Relaxed surfaces of ZnTiNb2O8 (C2/c)

Miller indices refer to the conventional cell with roughly a = 9.4 Å, b = 11.3 Å, c = 5.0 Å, beta = 91.0°. A slab's termination, or an adsorbate's site, needn't be the most stable one. Unless it was free, the lattice is the bulk crystal's, which may come from another functional.

A (010) slab (8 Nb, 32 O, 4 Ti and 4 Zn atoms), relaxed in r2SCAN+rVV10:
48
Lattice="4.9707 0 0 0.0291 9.3198 0 0 0 24.9192" pbc="T T F"
O 2.799 1.194 7.438
O 4.826 3.548 7.435
O 2.659 5.772 7.435
O 4.687 8.126 7.438
Zn 1.243 0 7.944
Ti 1.257 4.66 8.025
Nb 3.768 2.289 8.489
Nb 3.717 7.031 8.489
O 2.177 3.461 8.994
O 0.337 5.859 8.994
O 0.353 1.321 9.052
O 2.162 7.999 9.052
O 2.849 1.332 10.201
O 4.636 7.988 10.201
O 4.622 3.446 10.29
O 2.863 5.874 10.29
Nb 1.27 2.257 10.715
Nb 1.244 7.062 10.715
Ti 3.743 4.66 11.406
Zn 3.728 0 11.451
O 2.158 3.578 11.754
O 0.357 5.742 11.754
O 0.459 1.083 11.882
O 2.055 8.237 11.882
O 4.526 3.577 13.038
O 2.959 5.743 13.038
O 2.827 1.082 13.165
O 4.658 8.238 13.165
Ti 1.243 0 13.513
Zn 1.257 4.66 13.468
Nb 3.715 2.403 14.205
Nb 3.77 6.917 14.205
O 0.363 1.214 14.63
O 2.151 8.105 14.63
O 2.136 3.328 14.718
O 0.378 5.992 14.718
O 2.808 1.199 15.925
O 4.633 3.339 15.867
O 2.852 5.981 15.867
O 4.677 8.121 15.925
Nb 1.217 2.371 16.43
Nb 1.297 6.949 16.43
Ti 3.728 0 16.894
Zn 3.743 4.66 16.976
O 0.16 1.112 17.484
O 2.187 3.466 17.482
O 0.328 5.854 17.482
O 2.355 8.208 17.484

A (130) slab (12 Nb, 48 O, 6 Ti and 6 Zn atoms), relaxed in r2SCAN+rVV10:
72
Lattice="4.9707 0 0 0.0436 15.0851 0 0 0 28.6124" pbc="T T F"
O 3.989 4.378 7.276
O 2.241 2.378 8.498
Nb 3.33 3.987 8.789
O 1.836 5.167 9.076
O 4.709 0.415 9.238
Ti 0.987 1.718 9.62
O 4.968 3.277 9.797
O 2.826 13.258 10.049
O 4.305 5.728 10.077
Nb 0.941 4.939 10.729
Nb 3.743 14.681 10.673
O 2.139 0.841 10.761
O 4.749 11.11 10.82
Zn 1.287 12.423 10.899
O 2.551 3.636 11.082
Zn 3.55 7.08 11.124
O 1.691 6.556 11.511
O 0.354 14.001 11.552
O 4.667 1.414 11.789
O 2.88 8.829 11.753
Nb 3.832 10.477 12.216
Ti 3.673 2.952 12.383
O 0.174 4.125 12.376
O 2.201 11.499 12.402
O 2.89 14.428 12.623
Nb 1.266 0.408 12.74
Ti 1.314 7.909 12.813
O 4.574 6.956 12.899
O 0.433 9.514 13.046
O 2.128 2.022 13.227
O 4.656 11.945 13.501
O 2.874 4.572 13.639
Nb 1.284 11.285 14.237
O 4.491 2.478 14.34
Zn 1.209 3.584 14.317
O 2.115 7.304 14.282
O 2.914 9.97 14.33
Zn 3.82 13.69 14.296
O 0.538 14.796 14.272
Nb 3.744 5.989 14.375
O 2.155 12.701 14.974
O 0.373 5.329 15.111
O 2.857 0.167 15.386
O 4.596 7.76 15.566
O 0.455 10.318 15.713
Ti 3.715 9.365 15.799
Nb 3.719 1.781 15.873
O 2.139 2.846 15.989
O 2.828 5.775 16.211
O 4.855 13.149 16.236
Ti 1.356 14.322 16.229
Nb 1.197 6.797 16.397
O 0.318 0.775 16.823
O 2.149 8.445 16.859
O 4.675 3.273 17.06
O 3.338 10.718 17.101
Zn 1.478 10.194 17.488
O 2.478 13.638 17.531
Zn 3.742 4.851 17.713
O 0.28 6.164 17.792
O 2.846 1.348 17.851
Nb 1.286 2.593 17.939
Nb 4.087 12.335 17.883
O 0.724 11.546 18.536
O 2.203 4.016 18.563
O 0.061 13.997 18.815
Ti 3.998 0.471 18.992
O 0.276 1.773 19.374
O 3.193 12.107 19.536
Nb 1.699 13.286 19.823
O 2.787 14.896 20.114
O 1.04 12.896 21.337

A (110) slab (8 Nb, 32 O, 4 Ti and 4 Zn atoms), relaxed in r2SCAN+rVV10:
48
Lattice="4.9707 0 0 0.0145 7.3378 0 0 0 30.3389" pbc="T T F"
O 4.323 6.122 7.313
O 2.071 0.161 8.61
Nb 3.692 6.467 8.849
O 4.499 1.123 9.255
O 2.787 4.731 9.313
Zn 3.619 2.83 9.553
O 1.774 2.561 10.127
O 0.372 6.048 10.059
Nb 1.185 0.764 10.191
Ti 1.316 4.516 10.533
O 4.616 3.615 11.067
O 2.809 7.192 11.096
O 0.331 0.819 11.992
O 2.128 4.633 12.12
Ti 3.757 0 12.627
O 2.976 1.936 12.876
Nb 3.793 3.597 12.85
O 4.62 5.644 12.97
O 0.42 3.316 13.79
O 2.158 6.884 13.783
Zn 1.271 1.476 13.923
Nb 1.265 5.281 14.119
O 2.87 4.254 14.535
O 4.528 0.546 14.564
O 2.13 1.665 15.804
O 0.472 5.373 15.775
Nb 3.735 0.638 16.22
Zn 3.729 4.442 16.416
O 4.579 2.602 16.549
O 2.856 6.372 16.556
O 0.38 0.274 17.369
Nb 1.207 2.322 17.488
O 2.024 3.983 17.463
Ti 1.243 5.919 17.712
O 2.872 1.286 18.219
O 4.668 5.1 18.347
O 2.206 6.064 19.243
O 0.384 2.304 19.272
Ti 3.684 1.402 19.806
Nb 3.815 5.155 20.148
O 3.226 3.358 20.212
O 4.642 7.208 20.28
Zn 1.381 3.088 20.786
O 2.213 1.188 21.025
O 0.501 4.796 21.084
Nb 1.322 6.789 21.49
O 2.928 5.757 21.729
O 0.691 7.134 23.026

A (221) slab (16 Nb, 64 O, 8 Ti and 8 Zn atoms), relaxed in r2SCAN+rVV10:
96
Lattice="7.3378 0 0 1.3994 12.2883 0 0 0 26.074" pbc="T T F"
O 2.747 1.572 7.504
O 7.177 7.706 7.518
O 5.278 11.478 7.729
O 1.23 5.581 7.813
O 8.146 10.427 7.848
O 3.676 4.303 7.902
O 5.412 1.768 8.423
O 4.876 6.634 8.44
O 2.505 7.905 8.403
Zn 7.094 12.009 8.362
O 0.472 0.716 8.512
Ti 2.843 5.947 8.452
Nb 6.716 6.026 8.512
Nb 3.802 12.12 8.546
Nb 3.696 2.628 8.665
Nb 8.122 8.842 8.66
O 6.543 4.163 8.806
Zn 4.38 8.555 8.999
Ti 7.21 2.332 9.083
O 3.356 10.395 9.41
O 1.65 3.064 9.518
O 6.185 9.249 9.554
O 3.145 0.759 9.933
O 7.426 6.859 10.009
O 2.721 5.658 10.27
O 7.082 11.708 10.415
O 3.988 3.268 10.586
O 1.173 9.392 10.655
O 6.737 2.05 10.851
O 3.731 8.226 10.954
Ti 2.838 9.945 11.214
Nb 2.165 3.72 11.294
Nb 6.439 9.886 11.342
Zn 5.718 3.745 11.449
O 5.409 5.762 11.413
O 2.36 11.84 11.494
O 7.807 4.642 11.607
O 4.785 10.64 11.673
Nb 6.6 0.305 11.798
Nb 3.761 6.514 11.803
Zn 2.964 0.364 11.878
Ti 7.371 6.464 11.895
O 6.423 8.204 12.205
O 1.968 2.178 12.327
O 4.753 1.031 12.518
O 1.658 7.093 12.472
O 3.08 4.794 12.667
O 7.422 10.917 12.854
O 2.725 9.631 13.22
O 5.667 3.466 13.407
O 7.089 1.167 13.602
O 3.994 7.229 13.556
O 6.779 6.082 13.747
O 2.324 0.056 13.869
Ti 1.376 1.796 14.179
Zn 5.783 7.896 14.196
Nb 4.986 1.746 14.271
Nb 2.147 7.955 14.276
O 5.361 9.908 14.401
O 0.94 3.618 14.467
Zn 3.029 4.515 14.625
O 7.786 8.709 14.58
O 3.338 2.498 14.661
Nb 3.708 10.663 14.732
Nb 6.582 4.54 14.78
Ti 7.308 10.604 14.86
O 5.016 0.034 15.12
O 2.01 6.21 15.223
O 1.636 11.157 15.42
O 4.759 4.992 15.488
O 3.064 8.84 15.659
O 6.026 2.602 15.804
O 1.321 1.401 16.065
O 5.602 7.501 16.141
O 3.962 11.299 16.52
O 7.097 5.196 16.556
O 6.79 10.154 16.664
Ti 1.537 5.928 16.991
Zn 5.766 11.994 17.075
O 2.204 4.097 17.268
Nb 5.051 5.632 17.409
Nb 2.025 11.707 17.414
Nb 6.344 8.428 17.528
O 3.871 1.626 17.634
Nb 2.031 2.234 17.562
Ti 5.904 2.313 17.622
O 0.937 7.544 17.562
O 6.242 0.355 17.671
O 3.335 6.492 17.651
Zn 3.052 8.539 17.712
O 5.071 3.957 18.172
O 2 10.121 18.226
O 7.517 2.679 18.261
O 4.868 9.07 18.345
O 1.57 0.554 18.556
O 6 6.688 18.57
